Relaxed point defects in Ag2TeO3 (P21/c)

Each is one defect in a periodic cell, named by the atoms that it adds and removes. Nearby atoms may have rearranged, and its site needn't be the most stable one. Unless it was free, the lattice is the bulk crystal's, which may come from another functional.

One O vacancy (Ag32O47Te16, charge +2), relaxed in r2SCAN:
95
Lattice="-9.5268 0 -6.9647 10.1233 0 -7.3198 0.2983 -10.4636 -7.1422" pbc="T T T"
Ag -0.403 -7.812 -18.6
Ag 1.791 -9.716 -17.157
Ag -3.03 -9.622 -16.989
Te 1.985 -6.259 -16.967
O 4.249 -10.201 -16.791
O -1.109 -6.488 -16.843
O -0.601 -10.14 -16.576
O -5.5 -10.157 -16.352
O 1.794 -7.767 -15.838
O -3.333 -7.71 -15.579
O 1.985 -4.964 -15.598
Ag 4.342 -7.884 -15.263
Ag -0.495 -7.776 -14.992
Ag -0.485 -4.591 -15.014
Te 6.796 -9.401 -13.451
O 3.677 -9.309 -13.519
O 8.707 -9.199 -13.469
Ag 1.728 -6.037 -13.523
Ag 6.642 -5.961 -13.541
Ag 1.719 -2.622 -13.455
Te 1.792 -9.426 -13.391
Ag -3.17 -5.957 -13.355
Te -3.187 -9.435 -13.295
Te -7.867 -9.234 -13.325
O -1.326 -9.12 -13.298
O 4.163 -5.563 -13.066
O -0.734 -5.581 -12.884
O -5.626 -5.413 -12.89
O 4.326 -2.74 -12.926
O -0.556 -2.746 -12.763
O 6.545 -7.935 -12.29
O 1.617 -7.994 -12.166
O -8.031 -7.754 -12.167
O 1.701 -0.096 -12.219
O -3.662 -8 -12.141
Ag -5.805 -7.69 -11.873
Ag 4.249 -7.868 -11.692
Te 4.139 -4.229 -11.745
O 7.16 -4.063 -11.715
Te -0.784 -4.21 -11.591
O 2.248 -4.087 -11.641
Ag -0.704 -7.902 -11.454
Te -5.665 -4.128 -11.497
O -2.666 -4.078 -11.502
Ag 4.147 -0.942 -11.548
Ag -0.668 -0.766 -11.518
Ag 1.601 -9.842 -9.997
O 3.569 -6.371 -10.03
Te 1.696 -6.216 -9.902
Ag 6.496 -2.68 -9.919
Ag 1.562 -2.615 -9.942
Ag -3.302 -9.872 -9.839
O -6.262 -6.43 -9.83
Te 6.53 -6.266 -9.808
Ag -3.328 -2.756 -9.692
O -1.233 -6.712 -9.556
Te -3.121 -6.472 -9.629
O -0.775 -10.238 -9.334
O 9.113 -2.592 -9.336
O 4.191 -2.498 -9.323
O -0.724 -2.479 -9.207
O -5.661 -2.533 -9.099
O 1.63 -7.684 -8.649
O 1.671 -4.846 -8.621
O -3.503 -7.922 -8.498
O 6.541 -4.911 -8.508
O -3.226 -5.082 -8.358
Ag 3.922 -7.979 -8.164
Te 8.938 -1.116 -8.179
Te 3.945 -0.98 -8.221
O 7.05 -1.17 -8.101
O 2.063 -1.148 -8.122
Te -0.946 -0.984 -8.077
Ag 4.071 -4.38 -7.972
O -2.835 -1.137 -7.978
Ag -0.446 -8.134 -7.878
Ag -5.674 -4.613 -7.875
Ag -0.916 -4.366 -7.872
Te -5.834 -1.084 -7.928
O -7.725 -1.131 -7.792
Ag 1.372 -5.57 -6.459
Ag 6.302 -2.58 -6.373
Ag 1.447 -2.531 -6.283
Ag -3.461 -2.604 -6.233
O -0.996 -5.507 -5.811
O 4.039 -2.619 -5.654
O -0.866 -2.697 -5.612
O 1.447 -0.339 -4.966
O 6.465 -0.25 -4.955
O -3.477 -0.319 -4.84
Te -1.076 -4.181 -4.464
O 1.972 -4.029 -4.431
Ag 3.989 -0.605 -4.415
Ag -1.037 -0.75 -4.316
Ag 1.272 -2.656 -2.678

One O vacancy (Ag32O47Te16, charge +1, atomic moments summing to 0.8 μB), relaxed in r2SCAN:
95
Lattice="-9.5268 0 -6.9647 10.1233 0 -7.3198 0.2983 -10.4636 -7.1422" pbc="T T T"
Ag -0.358 -7.843 -18.629
Ag 1.833 -9.733 -17.191
Te 1.967 -6.277 -16.974
Ag -3.03 -9.641 -16.947
O -1.109 -6.51 -16.866
O 4.305 -10.183 -16.721
O -0.586 -10.145 -16.564
O -5.493 -10.145 -16.352
O 1.786 -7.789 -15.853
O -3.328 -7.702 -15.568
O 1.924 -4.975 -15.609
Ag 4.359 -7.877 -15.262
Ag -5.601 -7.973 -15.033
Ag -0.498 -7.786 -15.008
Ag -0.507 -4.542 -15.042
Ag 6.641 -6.019 -13.567
O 3.676 -9.307 -13.528
Ag 1.72 -6.019 -13.523
Te 1.795 -9.433 -13.392
Te 6.751 -9.437 -13.409
O 8.647 -9.289 -13.44
Ag -3.166 -5.962 -13.377
Ag 1.708 -2.572 -13.427
Te -3.145 -9.434 -13.269
Te -7.82 -9.312 -13.312
O -1.276 -9.158 -13.31
O 4.152 -5.568 -13.065
O -0.721 -5.554 -12.913
O -5.634 -5.44 -12.896
O 4.356 -2.755 -12.941
O -0.58 -2.726 -12.757
O 6.514 -7.956 -12.257
O 1.624 -7.983 -12.186
O 1.919 -0.194 -12.161
O -3.539 -7.989 -12.104
O -8.104 -7.829 -12.133
Ag -5.747 -7.712 -11.822
Ag 4.222 -7.868 -11.659
Te 4.143 -4.226 -11.748
O 7.154 -4.071 -11.729
Te -0.778 -4.207 -11.597
O 2.256 -4.052 -11.647
Ag -0.693 -7.858 -11.472
Te -5.687 -4.142 -11.52
O -2.663 -4.092 -11.507
Ag 4.242 -0.911 -11.538
Ag -0.652 -0.761 -11.494
Ag 1.576 -9.75 -9.982
O 3.572 -6.35 -9.985
Te 1.694 -6.232 -9.866
Ag 6.512 -2.665 -9.935
Ag 1.575 -2.614 -9.933
Ag -3.307 -9.792 -9.82
O -6.276 -6.407 -9.804
Te 6.534 -6.282 -9.821
O -1.302 -6.537 -9.685
Te -3.194 -6.37 -9.659
Ag -3.325 -2.732 -9.713
O 9.108 -2.539 -9.352
O -0.821 -10.193 -9.347
O 4.207 -2.495 -9.318
O -0.719 -2.488 -9.212
O -5.646 -2.516 -9.121
O 1.581 -7.709 -8.669
O 1.643 -4.877 -8.56
O -3.463 -7.829 -8.496
O 6.555 -4.911 -8.531
O -3.261 -5.009 -8.352
Te 8.928 -1.062 -8.187
Te 3.969 -0.996 -8.187
O 2.081 -1.161 -8.109
O 7.041 -1.164 -8.099
Te -0.931 -0.998 -8.073
Ag 4.078 -4.413 -7.998
O -2.821 -1.132 -7.976
Ag -0.677 -7.994 -7.891
Ag -5.723 -4.576 -7.865
Ag -0.864 -4.436 -7.913
Te -5.844 -1.076 -7.936
O -7.734 -1.167 -7.843
Ag 1.382 -5.776 -6.439
Ag 6.318 -2.583 -6.372
Ag 1.431 -2.58 -6.336
Ag -3.456 -2.6 -6.245
O -1.014 -5.525 -5.826
O 4.038 -2.647 -5.69
O -0.869 -2.712 -5.633
O 1.461 -0.324 -4.938
O 6.381 -0.286 -4.915
O -3.436 -0.317 -4.812
Te -1.084 -4.197 -4.486
O 1.95 -4.025 -4.472
Ag 3.944 -0.648 -4.403
Ag -0.993 -0.764 -4.309
Ag 1.259 -2.638 -2.729

One Ag vacancy (Ag31O48Te16, charge -1), relaxed in r2SCAN:
95
Lattice="-9.5268 0 -6.9647 10.1233 0 -7.3198 0.2983 -10.4636 -7.1422" pbc="T T T"
Ag -0.384 -7.846 -18.657
Ag 1.887 -9.618 -17.145
Ag -2.979 -9.758 -16.943
O -1.013 -6.458 -16.902
Te 1.991 -6.24 -16.93
O 4.556 -10.119 -16.627
O -5.455 -10.155 -16.49
O -0.519 -10.194 -16.498
O 1.791 -7.701 -15.734
O -3.119 -7.747 -15.635
O 1.965 -4.898 -15.604
Ag 4.354 -7.914 -15.163
Ag -0.495 -7.928 -15.082
Ag -0.502 -4.495 -15.084
Ag -5.414 -7.839 -15.018
Ag 6.639 -6.006 -13.576
O 8.613 -9.298 -13.531
Ag 1.729 -5.995 -13.536
Ag 1.741 -2.626 -13.521
Te 6.73 -9.48 -13.419
O 3.684 -9.325 -13.389
Ag -3.218 -5.991 -13.418
Te 1.795 -9.459 -13.3
Te -3.072 -9.441 -13.259
O -6.13 -9.285 -13.338
O -1.188 -9.281 -13.294
Te -8.013 -9.443 -13.229
O 4.213 -5.551 -13.042
O -0.762 -5.548 -12.985
O -5.658 -5.538 -12.925
O 4.322 -2.739 -12.908
O -0.548 -2.74 -12.829
O 6.507 -8.021 -12.241
O 1.587 -7.922 -12.218
O -3.327 -7.973 -12.091
O 1.793 -0.338 -12.102
O -8.213 -8.012 -12.009
Te -0.79 -4.208 -11.659
Te 4.14 -4.208 -11.723
O 2.251 -4.095 -11.651
Ag 4.212 -7.815 -11.601
Te -5.72 -4.195 -11.593
O 7.164 -4.243 -11.583
O -2.67 -4.042 -11.565
Ag 4.228 -0.709 -11.595
Ag -5.622 -7.846 -11.453
Ag -0.694 -7.803 -11.483
Ag -0.656 -0.785 -11.456
Ag 6.508 -2.678 -9.975
Ag 1.557 -2.591 -10.002
Ag 1.604 -9.576 -9.884
O 3.548 -6.384 -9.862
Te 6.628 -6.29 -9.871
Ag -3.217 -9.662 -9.813
O -1.394 -6.361 -9.789
Te 1.664 -6.213 -9.768
Ag -3.314 -2.575 -9.846
O -6.251 -6.428 -9.698
Te -3.285 -6.24 -9.681
O -0.843 -10.181 -9.404
O 4.19 -2.479 -9.385
O 9.153 -2.518 -9.423
O -5.603 -2.491 -9.161
O -0.72 -2.531 -9.244
O 1.428 -7.664 -8.567
O 6.574 -4.942 -8.555
O -3.447 -7.673 -8.456
O 1.631 -4.868 -8.462
O -3.341 -4.881 -8.382
O 2.058 -0.97 -8.369
Te 8.928 -1.054 -8.252
O 7.044 -1.202 -8.17
Te 3.925 -1.01 -8.212
Ag -0.835 -4.517 -7.957
Ag 4.1 -4.417 -8.028
O -2.76 -1.146 -7.964
Te -0.868 -1.085 -8.037
Te -5.827 -1.015 -8.008
Ag -0.87 -7.818 -7.915
O -7.714 -1.164 -7.937
Ag -5.738 -4.456 -7.832
Ag 6.312 -2.613 -6.462
Ag 1.426 -5.967 -6.343
Ag -3.568 -2.576 -6.184
O -1.039 -5.568 -5.844
O -1.202 -2.74 -5.76
O 4.047 -2.729 -5.79
O 6.423 -0.362 -4.961
O -3.454 -0.312 -4.792
O 1.427 -0.235 -4.749
Te -1.09 -4.18 -4.563
O 1.938 -4.166 -4.438
Ag -0.968 -0.829 -4.375
Ag 3.864 -0.843 -4.449
Ag 1.314 -2.601 -2.867

One Te vacancy (Ag32O48Te15, charge -4), loosely relaxed in r2SCAN:
95
Lattice="-9.5268 0 -6.9647 10.1233 0 -7.3198 0.2983 -10.4636 -7.1422" pbc="T T T"
Ag 3.154 -10.435 -19.561
Ag -0.098 -7.796 -18.897
Ag 1.689 -9.481 -17.255
Ag -3.015 -9.708 -16.967
O -1.092 -6.473 -17.039
Te 1.935 -6.063 -16.966
O 4.567 -10.384 -16.647
O -5.323 -10.141 -16.429
O -0.793 -10.146 -16.345
Ag 4.256 -8.25 -16.34
O 1.63 -7.678 -16
O -3.226 -7.665 -15.684
O 1.791 -4.914 -15.31
Ag -0.507 -4.547 -15.096
Ag -0.562 -7.784 -15.038
Ag -5.591 -7.961 -14.912
O -5.485 -9.845 -13.622
O 8.586 -9.099 -13.647
Ag 6.466 -5.783 -13.624
O 3.762 -9.522 -13.487
Te 6.711 -9.3 -13.543
Ag 1.735 -6.171 -13.495
Te 1.886 -9.483 -13.441
Ag -3.098 -6.089 -13.42
Ag 1.741 -2.44 -13.365
Te -3.129 -9.498 -13.326
O -1.194 -9.132 -13.236
O -0.514 -2.971 -13.066
O 4.218 -5.627 -12.908
O 4.054 -2.862 -12.928
O -0.78 -5.73 -12.798
O -5.429 -5.427 -12.841
O 6.449 -7.881 -12.335
O 1.813 -8.044 -12.196
O -3.612 -8.09 -12.144
Ag -5.86 -7.83 -11.888
Te -0.731 -4.227 -11.674
Ag 4.234 -7.897 -11.614
Te 4.081 -4.231 -11.643
O 7.136 -3.866 -11.58
Ag -0.807 -0.509 -11.597
Te -5.561 -4.129 -11.459
O -2.602 -4.002 -11.538
Ag -0.69 -7.969 -11.41
O -7.934 -7.22 -11.416
O 2.212 -4.306 -11.415
O 1.316 -0.801 -11.303
Ag 1.694 -9.794 -10.019
Ag -3.239 -9.838 -9.931
Te 6.579 -6.24 -9.905
Ag 1.567 -2.628 -9.867
O -1.29 -6.455 -9.808
O 3.586 -6.416 -9.796
Te 1.7 -6.337 -9.79
Te -3.184 -6.322 -9.723
Ag -3.372 -2.684 -9.698
Ag 6.588 -2.599 -9.698
O -6.302 -6.087 -9.435
O 9.23 -2.306 -9.367
O -0.76 -9.993 -9.324
O -5.712 -2.48 -9.343
O 4.23 -2.676 -9.212
O -0.768 -2.552 -9.167
O 1.552 -7.866 -8.682
O -3.42 -7.772 -8.56
O 6.676 -4.907 -8.56
O -3.197 -4.95 -8.443
O 1.553 -5.116 -8.346
Te 9.085 -0.853 -8.166
Te 4.07 -1.143 -8.105
O 2.181 -1.215 -7.986
O -7.699 -1.062 -7.997
Te -0.962 -1.096 -7.984
Te -5.811 -1.023 -7.958
O 7.193 -1.009 -8.05
Ag -0.632 -7.733 -7.874
Ag -0.802 -4.552 -7.867
Ag 4.075 -4.524 -7.923
Ag -5.903 -4.313 -7.758
O -2.824 -1.347 -7.81
Ag 1.532 -6.228 -6.39
Ag 1.502 -2.688 -6.376
Ag 6.481 -2.496 -6.393
Ag -3.725 -2.575 -6.072
O -1.299 -5.516 -5.77
O -0.815 -2.755 -5.673
O 4.263 -2.643 -5.618
O 6.519 -0.196 -5.08
O 1.365 -0.354 -4.989
O -3.317 -0.375 -4.872
Te -1.131 -4.168 -4.472
O 2.08 -3.95 -4.548
Ag 3.997 -0.661 -4.412
Ag -0.976 -0.712 -4.327
Ag 1.306 -2.621 -2.794

One Te vacancy (Ag32O48Te15, charge -3, atomic moments summing to 0.9 μB), loosely relaxed in r2SCAN:
95
Lattice="-9.5268 0 -6.9647 10.1233 0 -7.3198 0.2983 -10.4636 -7.1422" pbc="T T T"
Ag 1.658 -9.43 -17.274
O -1.093 -6.417 -16.992
Ag -3.086 -9.629 -16.947
Te 1.919 -6.045 -16.948
O 4.547 -10.342 -16.655
O -0.793 -10.2 -16.568
O -5.395 -10.142 -16.427
Ag 4.284 -8.212 -16.339
O 1.609 -7.662 -15.988
O -3.243 -7.621 -15.655
O 1.785 -4.909 -15.295
Ag -0.522 -4.464 -15.058
Ag -0.566 -7.745 -15.034
Ag -5.617 -7.967 -14.9
O -5.519 -9.855 -13.573
O 8.644 -9.226 -13.553
Ag 6.474 -5.807 -13.611
O 3.791 -9.503 -13.461
Te 6.754 -9.367 -13.481
Ag 1.758 -6.172 -13.476
Ag 1.716 -2.601 -13.477
Te 1.915 -9.47 -13.425
Ag -3.071 -6.083 -13.393
Te -3.169 -9.49 -13.342
O -1.232 -9.1 -13.307
O 4.07 -2.837 -12.951
O -0.722 -5.59 -12.868
O 4.233 -5.607 -12.917
O -5.455 -5.46 -12.87
O -0.548 -2.784 -12.831
Ag 2.864 -0.073 -12.376
O 6.525 -7.916 -12.303
O -3.639 -8.083 -12.16
O 1.828 -8.038 -12.171
Ag 9.395 -7.695 -11.957
Ag -5.894 -7.851 -11.895
Te 4.088 -4.202 -11.661
Ag 4.281 -7.878 -11.614
Te -0.738 -4.212 -11.593
O 7.119 -3.815 -11.612
Ag -0.781 -0.639 -11.586
Ag -0.686 -7.953 -11.492
O 2.213 -4.255 -11.462
Te -5.58 -4.162 -11.493
O -2.618 -4.069 -11.49
O -7.959 -7.25 -11.401
O 1.311 -0.811 -11.226
Ag 1.673 -9.802 -10.003
Ag -3.233 -9.847 -9.939
Te 6.575 -6.191 -9.875
O -1.261 -6.516 -9.841
O 3.58 -6.419 -9.806
Te 1.696 -6.342 -9.789
Ag 1.644 -2.669 -9.813
Ag 6.556 -2.542 -9.763
Te -3.151 -6.382 -9.698
Ag -3.409 -2.764 -9.661
O -6.315 -6.083 -9.427
O 9.241 -2.347 -9.371
O -0.774 -10.026 -9.326
O -5.739 -2.483 -9.333
O -0.724 -2.56 -9.192
O 4.214 -2.63 -9.217
O 1.534 -7.861 -8.674
O -3.337 -7.822 -8.506
O 6.645 -4.859 -8.531
O 1.56 -5.107 -8.353
O -3.132 -4.997 -8.432
Te 9.084 -0.891 -8.175
Te -0.955 -1.056 -8.086
Te 4.076 -1.101 -8.104
Ag 4.072 -4.514 -7.953
O 2.188 -1.179 -7.973
O 7.196 -1.065 -8.036
Te -5.819 -1.033 -7.96
Ag -0.77 -4.566 -7.867
O -2.813 -1.297 -7.903
O -7.707 -1.107 -7.934
Ag -0.642 -7.816 -7.843
Ag -5.877 -4.33 -7.767
Ag 1.518 -6.246 -6.39
Ag 1.488 -2.664 -6.379
Ag 6.463 -2.587 -6.412
Ag -3.699 -2.547 -6.145
O -1.31 -5.488 -5.762
O -0.844 -2.719 -5.733
O 4.257 -2.673 -5.648
O 1.381 -0.353 -4.985
O 6.522 -0.25 -5
O -3.303 -0.366 -4.891
O 2.063 -3.965 -4.573
Te -1.147 -4.107 -4.497
Ag -0.964 -0.666 -4.368
Ag 4.014 -0.701 -4.409
Ag 1.317 -2.592 -2.827

One interstitial O atom (Ag32O49Te16, charge -2), relaxed in r2SCAN:
97
Lattice="-9.5268 0 -6.9647 10.1233 0 -7.3198 0.2983 -10.4636 -7.1422" pbc="T T T"
Ag -0.358 -7.861 -18.731
Ag 2.009 -9.631 -17.102
Ag -2.947 -9.643 -16.996
Te 1.957 -6.298 -16.976
O -0.978 -6.507 -16.929
O 4.394 -10.276 -16.783
O -0.345 -10.129 -16.479
O -5.335 -10.096 -16.349
O 1.833 -4.866 -15.773
O -3.122 -7.701 -15.67
O 1.931 -7.696 -15.7
Ag -0.432 -7.831 -15.114
Ag -0.494 -4.425 -15.099
Ag -5.425 -7.891 -14.991
Ag 4.441 -7.443 -14.884
O 8.61 -9.249 -13.627
Ag 6.744 -5.959 -13.588
Te 6.725 -9.398 -13.515
O 3.77 -9.339 -13.522
O -1.169 -9.207 -13.469
Ag -3.233 -6.029 -13.454
Ag 1.315 -5.924 -13.491
Te 1.894 -9.5 -13.406
Te -3.04 -9.432 -13.341
Te -8.002 -9.409 -13.236
O -6.109 -9.387 -13.228
O 3.542 -5.783 -13.199
Ag 1.248 -2.662 -13.175
O 3.361 -2.732 -13.027
O -5.571 -5.542 -12.874
O -0.906 -5.509 -12.94
O -0.904 -2.714 -12.701
O 6.535 -7.923 -12.349
O 1.683 -8.072 -12.206
Te 4.099 -4.29 -12.168
O -3.327 -8.026 -12.12
O -8.159 -7.931 -12.06
O 1.606 -0.239 -12.058
Ag 4.232 -7.75 -11.672
Te -5.689 -4.172 -11.58
Ag 3.964 -1.06 -11.587
Ag -0.559 -8.062 -11.489
Ag -5.606 -7.829 -11.458
Te -0.938 -4.237 -11.542
O 7.374 -4.253 -11.37
O -2.806 -4.167 -11.39
Ag -0.753 -0.656 -11.439
O 2.235 -4.41 -11.261
Ag 1.729 -9.55 -9.968
O -1.346 -6.61 -9.97
Ag 1.662 -2.658 -9.97
Ag 6.513 -2.668 -9.978
Ag -3.353 -9.728 -9.894
Te 1.803 -6.154 -9.891
Te 6.663 -6.236 -9.906
O 3.678 -6.408 -9.833
O -6.277 -6.288 -9.805
Te -3.201 -6.364 -9.744
O -0.879 -10.087 -9.396
Ag -3.433 -2.851 -9.412
O 9.129 -2.421 -9.43
O 4.304 -2.558 -9.271
O -5.809 -2.398 -9.313
O -0.696 -2.502 -9.233
O 1.589 -7.644 -8.594
O -3.465 -7.79 -8.523
O -2.959 -5.025 -8.452
O 1.675 -4.862 -8.508
O 6.67 -4.928 -8.547
Te 8.914 -0.958 -8.254
O 7.032 -1.126 -8.155
Te 4.047 -1.036 -8.198
Ag -5.716 -4.597 -8.13
O 2.158 -1.206 -8.138
O -2.772 -1.007 -8.077
Te -0.891 -1.036 -8.064
Ag -0.675 -7.786 -7.989
Ag 4.169 -4.537 -8.043
Te -5.927 -1.045 -7.989
O -7.803 -0.94 -8.037
Ag -0.677 -4.566 -7.914
Ag 1.508 -6.006 -6.459
Ag 1.413 -2.642 -6.449
Ag 6.293 -2.558 -6.389
O -4.603 -4.038 -6.249
O -0.931 -5.574 -5.761
O 4.067 -2.712 -5.798
O -0.878 -2.75 -5.6
Ag -3.66 -2.246 -5.602
O 6.398 -0.236 -5.001
O 1.575 -0.369 -4.919
O -3.181 -0.278 -4.83
O 1.951 -4.067 -4.626
Te -0.916 -4.236 -4.431
Ag 4.007 -0.673 -4.404
Ag -0.772 -0.731 -4.315
Ag 1.269 -2.615 -2.797

One interstitial O atom (Ag32O49Te16, charge -1, atomic moments summing to 0.9 μB), relaxed in r2SCAN:
97
Lattice="-9.5268 0 -6.9647 10.1233 0 -7.3198 0.2983 -10.4636 -7.1422" pbc="T T T"
Ag -0.378 -7.859 -18.737
Ag 1.976 -9.669 -17.061
Ag -2.944 -9.713 -17.001
O -0.997 -6.47 -16.971
Te 1.975 -6.301 -16.974
O 4.403 -10.228 -16.658
O -0.395 -10.173 -16.494
O -5.357 -10.215 -16.366
O 1.846 -4.872 -15.773
O -3.122 -7.752 -15.739
O 1.898 -7.711 -15.711
Ag -0.451 -7.841 -15.15
Ag -0.514 -4.419 -15.133
Ag -5.409 -7.92 -14.99
Ag 4.455 -7.615 -15.016
Ag 6.799 -6.005 -13.692
O 8.602 -9.265 -13.615
Te 6.717 -9.408 -13.525
O 3.769 -9.272 -13.458
O -1.161 -9.204 -13.454
Ag -3.242 -6.036 -13.462
Ag 1.341 -5.901 -13.47
Te 1.888 -9.456 -13.379
Te -3.031 -9.427 -13.36
O 3.556 -5.6 -13.364
Te -8.016 -9.403 -13.232
O -6.12 -9.358 -13.241
Ag 1.399 -2.565 -13.191
O -0.877 -5.505 -13.011
O -5.615 -5.55 -12.866
O 3.542 -2.612 -12.868
O -0.784 -2.706 -12.766
O 6.515 -7.912 -12.385
O -3.34 -8.009 -12.157
O 1.628 -7.998 -12.227
O -8.189 -7.901 -12.096
Te 4.109 -4.273 -12.098
O 1.617 -0.209 -12.03
Ag 4.254 -7.828 -11.608
Te -5.687 -4.189 -11.563
Te -0.888 -4.229 -11.618
Ag -0.605 -8.055 -11.454
O -2.765 -4.111 -11.505
Ag 4.057 -0.872 -11.526
Ag -0.769 -0.705 -11.456
Ag -5.62 -7.844 -11.448
O 7.339 -4.165 -11.403
O 2.262 -4.405 -11.34
O -1.344 -6.491 -9.978
Ag 1.661 -2.699 -9.955
Ag -3.348 -9.727 -9.906
Ag 1.729 -9.618 -9.92
O 3.641 -6.494 -9.856
Te 6.642 -6.255 -9.927
Te 1.764 -6.223 -9.868
Ag 6.485 -2.654 -9.931
O -6.253 -6.317 -9.75
Te -3.224 -6.328 -9.827
Ag -3.342 -2.689 -9.666
O -0.882 -10.077 -9.377
O 9.118 -2.413 -9.431
O 4.258 -2.559 -9.261
O -0.681 -2.535 -9.215
O -5.697 -2.55 -9.137
O -3.427 -7.751 -8.589
O 1.517 -7.691 -8.608
O -3.146 -4.96 -8.555
O 6.623 -4.965 -8.552
O 1.693 -4.903 -8.514
Te 8.914 -0.96 -8.241
O 2.132 -1.21 -8.109
Te 4.021 -1.062 -8.143
O 7.029 -1.119 -8.137
Ag -0.763 -7.781 -8.004
Ag -5.751 -4.618 -7.957
Ag 4.151 -4.561 -8.034
O -7.756 -1.078 -7.952
O -2.756 -1.085 -8.006
Te -0.873 -1.061 -8.047
Ag -0.783 -4.56 -7.934
Te -5.874 -1.104 -7.92
Ag 1.456 -5.971 -6.462
Ag 1.41 -2.636 -6.396
Ag 6.312 -2.58 -6.43
O -4.53 -4.052 -6.242
O -0.962 -5.515 -5.782
O 4.065 -2.722 -5.776
O -0.884 -2.699 -5.562
Ag -3.559 -2.294 -5.621
O 6.368 -0.247 -5.016
O 1.574 -0.308 -4.877
O -3.229 -0.272 -4.844
O 1.955 -4.046 -4.561
Te -0.94 -4.205 -4.42
Ag 3.991 -0.767 -4.379
Ag -0.787 -0.681 -4.298
Ag 1.296 -2.621 -2.759

One interstitial Ag atom (Ag33O48Te16, charge +1), loosely relaxed in r2SCAN:
97
Lattice="-9.5268 0 -6.9647 10.1233 0 -7.3198 0.2983 -10.4636 -7.1422" pbc="T T T"
Ag -0.382 -7.899 -18.671
Ag -2.969 -9.66 -17.059
Ag 1.835 -9.613 -17.133
O -1.04 -6.385 -16.973
Te 1.978 -6.248 -16.966
O 4.121 -10.261 -16.757
O -0.512 -10.144 -16.581
O -5.594 -10.149 -16.372
O 1.74 -7.678 -15.754
O -3.095 -7.757 -15.68
O 1.989 -4.877 -15.674
Ag 4.502 -7.537 -15.17
Ag -5.463 -7.915 -15.072
Ag -0.518 -7.813 -15.077
Ag -0.539 -4.603 -15.001
O 8.688 -9.383 -13.593
O 3.825 -9.005 -13.617
Ag 6.661 -6 -13.649
Ag 1.72 -5.834 -13.565
Te 6.805 -9.472 -13.527
Te 1.969 -9.241 -13.456
Te -3.17 -9.377 -13.448
O -1.28 -9.284 -13.446
Ag -3.209 -5.955 -13.414
Ag 1.747 -2.676 -13.408
O -6.142 -9.321 -13.281
Te -8.034 -9.453 -13.242
O 4.245 -5.62 -13.036
O -0.781 -5.592 -12.899
O -5.637 -5.435 -12.886
O 4.432 -2.841 -12.929
O -0.602 -2.797 -12.798
O 6.647 -7.998 -12.347
O 1.617 -7.807 -12.306
O -3.369 -8.006 -12.156
O -8.259 -7.941 -12.124
O 1.699 -0.277 -12.045
Ag -5.713 -7.627 -11.681
Te 4.202 -4.279 -11.719
O 2.31 -4.112 -11.651
Ag 4.079 -0.906 -11.672
Ag -0.702 -7.857 -11.64
Ag 4.359 -7.891 -11.579
Te -0.778 -4.242 -11.581
O 7.109 -4.237 -11.555
Te -5.721 -4.098 -11.55
O -2.667 -4.091 -11.459
Ag -0.692 -0.836 -11.486
Ag -4.055 -9.257 -10.006
Ag 1.588 -2.61 -10.014
Ag 1.579 -9.785 -9.921
O 3.573 -6.464 -9.917
O -1.302 -6.312 -9.933
Te 6.593 -6.286 -9.907
Ag 6.551 -2.665 -9.874
O -6.262 -6.397 -9.764
Te 1.687 -6.295 -9.841
Te -3.175 -6.176 -9.75
Ag -3.331 -2.555 -9.849
Ag -8.252 -2.699 -9.625
O 9.116 -2.595 -9.272
O 4.237 -2.535 -9.319
O -5.633 -2.501 -9.155
O -0.662 -2.492 -9.179
O -0.616 -10.229 -9.14
O 1.459 -7.726 -8.633
O 6.523 -4.956 -8.572
O -3.256 -7.646 -8.541
O 1.672 -4.931 -8.536
O -3.216 -4.854 -8.413
Te 3.947 -1.045 -8.203
O 2.076 -1.268 -8.073
O -2.807 -1.081 -8.078
Te -0.917 -0.975 -8.077
Ag -0.814 -7.874 -8.036
Ag 4.113 -4.508 -8.039
O 7.083 -1.197 -8.044
Te 8.971 -1.16 -8.045
Ag -0.838 -4.403 -7.858
Te -5.843 -1.064 -7.947
Ag -5.67 -4.478 -7.827
O -7.713 -1.279 -7.778
Ag 1.585 -3.063 -6.741
Ag 1.381 -6.002 -6.438
Ag 6.315 -2.689 -6.422
Ag -3.478 -2.625 -6.281
O -1.066 -5.535 -5.826
O 4.067 -2.634 -5.742
O -1.172 -2.761 -5.596
O -3.637 -0.356 -5.077
O 6.427 -0.328 -5.029
Ag 0.232 -1.313 -4.943
O 1.906 -0.039 -4.895
O 1.911 -3.977 -4.581
Te -1.143 -4.267 -4.432
Ag 4.142 -0.613 -4.389
Ag -2.091 -0.197 -3.666
